Relaxed structures from a DFT study of Ni on Si's site at the 30° Shockley partial in Si (Fd-3m)

They can include metastable forms and reference structures, such as a clean host or a free molecule. Learned potentials proposed many of the starting structures, and made any amorphous part.

The defect in the dipole's cell (NiSi575, charge -2), relaxed in r2SCAN:
576
Lattice="20.5541 -18.8822 0.9265 19.5229 18.8822 -0.7957 0 0 15.3992" pbc="T T T"
Si 11.991 9.034 -0.311
Si 27.568 9.816 -0.275
Si 25.383 6.665 -0.184
Si 25.361 9.014 -0.19
Si 14.232 9.812 -0.198
Si 14.257 12.179 -0.178
Si 16.55 3.531 -0.082
Si 23.227 3.527 -0.073
Si 16.499 5.888 -0.148
Si 23.172 5.88 -0.127
Si 18.725 6.667 -0.123
Si 18.706 9.024 -0.138
Si 20.93 9.806 -0.136
Si 20.939 12.163 -0.108
Si 23.159 12.949 -0.136
Si 16.499 12.955 -0.115
Si 23.194 15.305 -0.069
Si 21.019 2.74 -0.044
Si 16.558 15.315 -0.045
Si 18.8 16.107 -0.02
Si 12.38 -0.413 0.141
Si 18.918 -0.398 0.085
Si 14.552 0.388 0.07
Si 21.122 0.385 0.065
Si 12.424 -2.781 0.266
Si 25.756 -2.74 0.267
Si 28.096 -6.646 0.415
Si 10.289 -6.04 0.43
Si 10.286 -3.731 0.434
Si 8.049 -6.734 0.549
Si 30.337 -5.846 0.539
Si 30.341 -3.471 0.468
Si 5.879 -2.774 0.667
Si 32.598 -2.732 0.842
Si 5.952 -0.392 0.845
Si 3.788 0.411 0.935
Si 39.541 -0.406 1.057
Si 37.345 0.393 1.1
Si 4.062 2.767 1.159
Si 6.33 3.534 1.242
Si 32.792 -0.382 1.255
Si 6.375 5.899 1.321
Si 33.095 3.588 1.41
Si 33.122 5.928 1.462
Si 8.625 6.654 1.523
Si 30.884 2.846 1.614
Si 28.698 6.688 1.582
Si 28.687 9.031 1.616
Si 10.881 9.835 1.597
Si 9.187 -0.626 1.715
Si 10.949 2.695 1.683
Si 26.556 3.5 1.74
Si 13.134 5.881 1.686
Si 26.504 5.862 1.718
Si 15.356 9.03 1.74
Si 24.254 9.798 1.744
Si 13.173 3.517 1.765
Si 19.842 5.88 1.811
Si 15.367 6.668 1.762
Si 22.059 6.663 1.798
Si 22.037 9.016 1.785
Si 17.589 9.81 1.784
Si 24.254 12.147 1.771
Si 17.606 12.17 1.812
Si 19.836 12.954 1.826
Si 28.768 -0.395 1.876
Si 17.679 2.742 1.866
Si 24.345 2.741 1.855
Si 19.896 3.525 1.869
Si 19.888 15.312 1.897
Si 22.113 16.109 1.879
Si 15.597 -0.402 2.044
Si 22.249 -0.401 1.999
Si 11.246 0.367 2.038
Si 17.802 0.389 2.008
Si 24.441 0.389 1.974
Si 17.952 -16.12 2.081
Si 20.179 -15.322 2.07
Si 20.234 -12.964 2.145
Si 20.181 -3.537 2.12
Si 15.727 -2.757 2.131
Si 22.397 -2.754 2.128
Si 15.81 -12.169 2.193
Si 22.465 -12.177 2.166
Si 15.817 -9.819 2.223
Si 22.486 -9.817 2.198
Si 18.033 -9.031 2.189
Si 24.719 -9.035 2.249
Si 18.016 -6.678 2.18
Si 24.712 -6.673 2.23
Si 13.57 -5.913 2.24
Si 20.233 -5.892 2.173
Si 13.528 -3.558 2.192
Si 26.907 -3.519 2.233
Si 30.841 0.585 2.23
Si 11.384 -9.08 2.337
Si 26.943 -5.882 2.314
Si 9.172 -2.886 2.325
Si 29.137 -2.701 2.316
Si 29.201 -9.845 2.411
Si 11.375 -6.739 2.365
Si 31.455 -6.671 2.486
Si 6.944 -5.959 2.493
Si 6.963 -3.62 2.542
Si 33.702 -5.907 2.669
Si 33.75 -3.542 2.741
Si 7.257 0.366 2.694
Si 36.015 -2.776 2.818
Si 2.716 -0.404 2.852
Si 0.524 0.399 2.899
Si 36.277 -0.418 3.023
Si 34.106 0.377 3.097
Si 7.476 2.708 3.15
Si 34.187 2.757 3.287
Si 32.02 6.704 3.408
Si 9.746 3.436 3.539
Si 29.783 3.698 3.511
Si 9.751 5.829 3.483
Si 29.78 6.008 3.525
Si 11.993 9.027 3.548
Si 11.989 6.648 3.588
Si 27.583 9.8 3.569
Si 14.316 2.735 3.732
Si 27.643 2.751 3.688
Si 16.493 5.882 3.703
Si 23.18 5.881 3.721
Si 18.72 6.665 3.728
Si 25.396 6.661 3.651
Si 18.705 9.023 3.711
Si 25.369 9.013 3.653
Si 14.232 9.813 3.656
Si 20.93 9.808 3.713
Si 14.254 12.182 3.68
Si 20.945 12.166 3.74
Si 16.496 12.954 3.742
Si 23.167 12.954 3.71
Si 27.698 0.381 3.817
Si 21.024 2.741 3.804
Si 16.542 3.524 3.771
Si 23.232 3.529 3.775
Si 16.551 15.314 3.817
Si 23.216 15.311 3.775
Si 18.79 16.107 3.837
Si 18.946 -0.397 3.932
Si 25.518 -0.396 3.93
Si 21.144 0.387 3.916
Si 21.271 -16.115 3.988
Si 16.872 -15.321 4.031
Si 23.514 -15.319 4.017
Si 19.058 -2.751 4.035
Si 12.227 -0.431 4.048
Si 14.44 0.384 3.953
Si 16.911 -12.964 4.101
Si 23.573 -12.96 4.094
Si 19.13 -12.175 4.079
Si 19.144 -9.817 4.112
Si 21.368 -9.032 4.12
Si 21.353 -6.675 4.109
Si 16.903 -5.896 4.106
Si 23.578 -5.894 4.141
Si 16.851 -3.542 4.056
Si 23.529 -3.537 4.078
Si 12.417 -2.778 4.123
Si 25.75 -2.744 4.123
Si 25.816 -12.182 4.163
Si 12.505 -9.846 4.234
Si 25.844 -9.814 4.189
Si 14.71 -9.036 4.158
Si 14.693 -6.686 4.153
Si 28.085 -9.032 4.309
Si 28.093 -6.652 4.266
Si 10.246 -5.922 4.287
Si 10.227 -3.56 4.297
Si 30.338 -3.446 4.307
Si 8.047 -6.734 4.398
Si 30.334 -5.835 4.366
Si 5.92 -2.792 4.51
Si 6.133 -0.429 4.633
Si 32.629 -2.737 4.66
Si 3.926 0.393 4.738
Si 30.916 0.598 4.69
Si 39.494 -0.406 4.944
Si 32.978 -0.402 5.001
Si 37.301 0.394 5.002
Si 4.081 2.758 4.999
Si 6.344 3.524 5.076
Si 33.125 3.603 5.236
Si 6.384 5.893 5.163
Si 30.922 2.854 5.346
Si 33.134 5.941 5.311
Si 8.63 6.653 5.37
Si 10.874 9.852 5.442
Si 10.921 2.681 5.549
Si 13.126 5.868 5.543
Si 28.694 6.717 5.488
Si 28.686 9.052 5.492
Si 13.158 3.5 5.622
Si 26.543 3.541 5.616
Si 26.496 5.894 5.579
Si 15.361 6.66 5.613
Si 22.061 6.664 5.644
Si 15.355 9.023 5.59
Si 22.036 9.017 5.633
Si 17.589 9.805 5.634
Si 24.252 9.799 5.586
Si 24.249 12.146 5.621
Si 28.973 -0.355 5.691
Si 17.683 2.744 5.713
Si 24.343 2.745 5.708
Si 19.899 3.526 5.717
Si 19.844 5.881 5.659
Si 17.611 12.165 5.66
Si 19.842 12.953 5.674
Si 19.897 15.311 5.741
Si 22.125 16.109 5.72
Si 17.827 0.391 5.838
Si 17.949 -16.118 5.942
Si 20.177 -15.318 5.927
Si 15.631 -0.402 5.854
Si 22.248 -0.399 5.866
Si 24.444 0.392 5.851
Si 20.233 -12.96 5.998
Si 15.82 -12.16 6.041
Si 22.463 -12.17 6.019
Si 22.488 -9.81 6.05
Si 18.037 -9.027 6.042
Si 18.017 -6.673 6.035
Si 20.234 -5.889 6.028
Si 13.537 -3.559 6.042
Si 20.181 -3.534 5.974
Si 15.735 -2.756 5.975
Si 22.397 -2.751 5.986
Si 11.089 0.348 5.989
Si 15.822 -9.811 6.074
Si 24.722 -9.026 6.102
Si 24.72 -6.662 6.082
Si 13.577 -5.912 6.083
Si 26.921 -3.499 6.087
Si 11.387 -9.074 6.165
Si 11.38 -6.737 6.167
Si 26.954 -5.868 6.163
Si 29.16 -2.682 6.163
Si 29.201 -9.844 6.262
Si 31.441 -6.644 6.338
Si 6.939 -5.965 6.348
Si 9.145 -2.876 6.303
Si 6.945 -3.626 6.421
Si 33.692 -5.897 6.524
Si 33.73 -3.529 6.605
Si 2.781 -0.403 6.649
Si 7.092 0.395 6.649
Si 35.995 -2.766 6.675
Si 0.589 0.4 6.71
Si 36.163 -0.401 6.913
Si 9.141 -0.623 6.96
Si 33.958 0.416 7.007
Si 7.446 2.727 7.021
Si 34.155 2.779 7.148
Si 9.744 5.836 7.338
Si 32.027 6.711 7.259
Si 9.731 3.446 7.396
Si 29.848 3.547 7.352
Si 29.825 5.904 7.367
Si 11.983 6.656 7.436
Si 11.989 9.038 7.394
Si 27.569 9.818 7.427
Si 27.655 2.768 7.535
Si 25.378 6.683 7.503
Si 25.358 9.027 7.501
Si 14.232 9.812 7.501
Si 14.257 12.179 7.524
Si 27.853 0.423 7.642
Si 14.331 2.735 7.58
Si 16.55 3.532 7.619
Si 23.227 3.529 7.628
Si 16.499 5.888 7.553
Si 23.172 5.883 7.571
Si 18.726 6.667 7.578
Si 18.707 9.024 7.563
Si 20.931 9.807 7.564
Si 20.939 12.164 7.593
Si 23.16 12.948 7.563
Si 16.5 12.955 7.584
Si 23.195 15.305 7.631
Si 25.64 -0.38 7.75
Si 21.02 2.74 7.654
Si 16.56 15.314 7.657
Si 18.803 16.108 7.678
Si 21.286 -16.113 7.832
Si 12.378 -0.413 7.843
Si 18.927 -0.396 7.792
Si 14.549 0.387 7.773
Si 21.136 0.387 7.78
Si 16.857 -15.32 7.887
Si 23.527 -15.32 7.858
Si 23.58 -12.959 7.939
Si 19.129 -12.173 7.932
Si 16.849 -3.536 7.91
Si 23.546 -3.523 7.93
Si 19.059 -2.749 7.891
Si 16.907 -12.962 7.954
Si 25.823 -12.184 8.009
Si 19.148 -9.814 7.963
Si 25.847 -9.813 8.038
Si 14.708 -9.036 8.01
Si 21.372 -9.026 7.972
Si 14.686 -6.685 8.007
Si 21.363 -6.668 7.96
Si 16.898 -5.891 7.96
Si 23.59 -5.882 7.993
Si 12.424 -2.781 7.966
Si 25.772 -2.73 7.981
Si 12.494 -9.825 8.086
Si 28.091 -6.641 8.123
Si 10.29 -6.039 8.13
Si 10.286 -3.73 8.134
Si 28.085 -9.025 8.16
Si 8.05 -6.732 8.249
Si 30.325 -5.811 8.227
Si 30.318 -3.414 8.192
Si 5.88 -2.775 8.367
Si 32.604 -2.717 8.53
Si 5.951 -0.392 8.545
Si 3.787 0.411 8.636
Si 39.557 -0.405 8.753
Si 37.369 0.396 8.801
Si 32.841 -0.374 8.936
Si 4.062 2.768 8.86
Si 6.33 3.536 8.943
Si 6.376 5.903 9.022
Si 33.111 3.605 9.114
Si 33.133 5.942 9.166
Si 8.625 6.66 9.224
Si 30.902 2.876 9.318
Si 28.704 6.705 9.301
Si 28.691 9.044 9.323
Si 10.874 9.861 9.291
Si 9.185 -0.626 9.416
Si 10.948 2.695 9.383
Si 26.537 3.577 9.449
Si 13.134 5.882 9.385
Si 26.495 5.916 9.412
Si 15.355 9.032 9.44
Si 24.255 9.797 9.444
Si 24.354 2.748 9.549
Si 13.172 3.518 9.465
Si 19.843 5.88 9.511
Si 15.366 6.67 9.462
Si 22.061 6.664 9.498
Si 22.038 9.016 9.484
Si 17.589 9.811 9.484
Si 24.254 12.146 9.471
Si 17.605 12.171 9.513
Si 19.836 12.955 9.527
Si 17.681 2.743 9.566
Si 19.898 3.525 9.57
Si 19.887 15.313 9.598
Si 22.113 16.108 9.579
Si 15.599 -0.401 9.745
Si 22.311 -0.388 9.697
Si 28.815 -0.312 9.682
Si 11.244 0.367 9.738
Si 17.804 0.39 9.709
Si 24.529 0.397 9.688
Si 17.958 -16.117 9.785
Si 20.184 -15.318 9.771
Si 20.238 -12.96 9.847
Si 20.2 -3.526 9.825
Si 15.728 -2.756 9.832
Si 22.422 -2.741 9.842
Si 15.82 -12.159 9.895
Si 22.468 -12.171 9.867
Si 15.825 -9.809 9.925
Si 22.492 -9.81 9.9
Si 18.041 -9.023 9.891
Si 18.025 -6.669 9.882
Si 24.724 -6.658 9.937
Si 13.572 -5.909 9.941
Si 20.244 -5.882 9.878
Si 13.53 -3.555 9.893
Si 30.919 0.616 9.887
Si 11.388 -9.071 10.041
Si 24.724 -9.023 9.952
Si 26.953 -5.857 10.024
Si 26.925 -3.488 9.955
Si 9.171 -2.887 10.026
Si 29.201 -9.836 10.115
Si 11.377 -6.733 10.066
Si 29.141 -2.642 10.062
Si 31.442 -6.633 10.191
Si 6.944 -5.961 10.195
Si 6.962 -3.621 10.243
Si 33.7 -5.899 10.364
Si 33.744 -3.538 10.442
Si 7.255 0.366 10.395
Si 36.012 -2.771 10.513
Si 2.715 -0.404 10.554
Si 0.523 0.4 10.604
Si 36.297 -0.416 10.715
Si 34.131 0.372 10.795
Si 7.476 2.708 10.85
Si 34.184 2.748 10.992
Si 32.026 6.709 11.113
Si 9.746 3.437 11.238
Si 29.792 3.692 11.23
Si 9.751 5.83 11.182
Si 29.795 6 11.235
Si 11.99 9.037 11.24
Si 11.987 6.655 11.283
Si 27.583 9.801 11.277
Si 14.317 2.736 11.431
Si 27.627 2.813 11.359
Si 16.494 5.884 11.402
Si 23.182 5.88 11.42
Si 18.721 6.665 11.428
Si 25.395 6.668 11.365
Si 18.705 9.023 11.411
Si 25.368 9.017 11.359
Si 14.23 9.819 11.354
Si 20.93 9.808 11.413
Si 14.249 12.189 11.38
Si 20.944 12.165 11.44
Si 16.493 12.957 11.441
Si 23.168 12.95 11.412
Si 21.03 2.742 11.502
Si 16.544 3.526 11.47
Si 23.238 3.527 11.476
Si 16.545 15.317 11.515
Si 23.215 15.309 11.476
Si 18.785 16.108 11.536
Si 18.961 -0.395 11.623
Si 21.166 0.389 11.605
Si 21.272 -16.113 11.689
Si 16.867 -15.321 11.732
Si 23.515 -15.317 11.718
Si 19.063 -2.749 11.734
Si 12.226 -0.43 11.748
Si 25.653 -0.332 11.661
Si 14.439 0.385 11.651
Si 27.847 0.512 11.686
Si 16.912 -12.964 11.803
Si 23.576 -12.956 11.795
Si 19.132 -12.17 11.781
Si 19.15 -9.812 11.813
Si 21.375 -9.021 11.822
Si 21.37 -6.661 11.811
Si 16.905 -5.893 11.807
Si 23.598 -5.867 11.847
Si 16.855 -3.54 11.756
Si 23.578 -3.505 11.79
Si 12.417 -2.777 11.823
Si 25.818 -12.175 11.864
Si 12.51 -9.842 11.937
Si 25.85 -9.805 11.89
Si 14.713 -9.033 11.86
Si 14.696 -6.684 11.854
Si 25.807 -2.689 11.861
Si 28.087 -9.012 12.012
Si 28.106 -6.627 11.977
Si 10.246 -5.921 11.988
Si 10.226 -3.559 11.998
Si 8.047 -6.734 12.102
Si 30.333 -5.778 12.076
Si 30.319 -3.371 12.087
Si 5.919 -2.793 12.21
Si 6.131 -0.43 12.334
Si 30.81 0.418 12.303
Si 32.633 -2.732 12.358
Si 3.923 0.393 12.44
Si 39.485 -0.405 12.649
Si 32.957 -0.398 12.666
Si 37.29 0.393 12.709
Si 4.081 2.758 12.699
Si 6.344 3.524 12.776
Si 33.068 3.551 12.931
Si 6.385 5.894 12.862
Si 30.881 2.7 13.031
Si 33.115 5.9 13.009
Si 8.63 6.655 13.068
Si 10.875 9.855 13.137
Si 10.921 2.682 13.247
Si 13.125 5.871 13.238
Si 28.696 6.703 13.193
Si 28.688 9.042 13.196
Si 13.158 3.503 13.319
Si 26.549 3.534 13.326
Si 26.497 5.884 13.29
Si 15.36 6.662 13.311
Si 22.062 6.662 13.344
Si 15.354 9.026 13.287
Si 22.037 9.015 13.333
Si 17.588 9.806 13.333
Si 24.253 9.794 13.294
Si 24.25 12.143 13.325
Ni 29.006 -0.309 13.394
Si 17.685 2.744 13.411
Si 24.347 2.743 13.41
Si 19.901 3.526 13.416
Si 19.845 5.881 13.358
Si 17.609 12.166 13.359
Si 19.84 12.953 13.373
Si 19.894 15.311 13.439
Si 22.122 16.108 13.42
Si 15.633 -0.402 13.549
Si 17.83 0.391 13.528
Si 24.455 0.389 13.545
Si 17.945 -16.118 13.642
Si 20.175 -15.317 13.628
Si 22.258 -0.396 13.558
Si 20.235 -12.958 13.698
Si 15.803 -12.18 13.74
Si 22.466 -12.163 13.719
Si 22.497 -9.8 13.749
Si 18.031 -9.034 13.742
Si 18.015 -6.679 13.734
Si 20.233 -5.891 13.726
Si 13.536 -3.56 13.741
Si 20.185 -3.535 13.671
Si 15.733 -2.757 13.672
Si 22.401 -2.749 13.682
Si 11.09 0.348 13.688
Si 15.815 -9.826 13.774
Si 24.732 -9.006 13.801
Si 24.748 -6.635 13.784
Si 13.576 -5.913 13.783
Si 27.034 -3.412 13.815
Si 11.386 -9.077 13.866
Si 11.38 -6.74 13.868
Si 26.982 -5.803 13.868
Si 29.202 -9.842 13.959
Si 31.44 -6.645 14.03
Si 6.937 -5.963 14.049
Si 9.145 -2.876 14.003
Si 29.266 -2.451 13.969
Si 6.944 -3.625 14.121
Si 33.688 -5.892 14.226
Si 33.726 -3.525 14.303
Si 7.092 0.395 14.348
Si 35.988 -2.766 14.375
Si 2.775 -0.403 14.351
Si 0.581 0.399 14.413
Si 36.125 -0.4 14.615
Si 9.142 -0.623 14.659
Si 33.905 0.405 14.699
Si 7.447 2.726 14.72
Si 34.137 2.765 14.839
Si 29.818 3.464 15.026
Si 9.744 5.835 15.035
Si 32.01 6.684 14.953
Si 9.731 3.445 15.094
Si 29.817 5.841 15.06
Si 11.984 6.654 15.133
Si 27.801 0.247 15.175
Si 27.642 2.632 15.213
Si 14.33 2.736 15.277
Si 21.284 -16.114 15.531
Si 25.585 -0.39 15.484
Si 16.841 -15.328 15.583
Si 23.525 -15.32 15.557
Si 23.58 -12.96 15.637
Si 19.122 -12.179 15.63
Si 16.844 -3.541 15.607
Si 23.539 -3.537 15.624
Si 19.052 -2.753 15.584
Si 16.899 -12.971 15.652
Si 25.822 -12.186 15.706
Si 19.143 -9.822 15.661
Si 25.848 -9.816 15.734
Si 14.699 -9.048 15.708
Si 21.367 -9.033 15.669
Si 14.681 -6.695 15.705
Si 21.358 -6.676 15.656
Si 16.892 -5.897 15.657
Si 23.582 -5.891 15.687
Si 12.486 -9.846 15.783
Si 28.084 -9.027 15.856
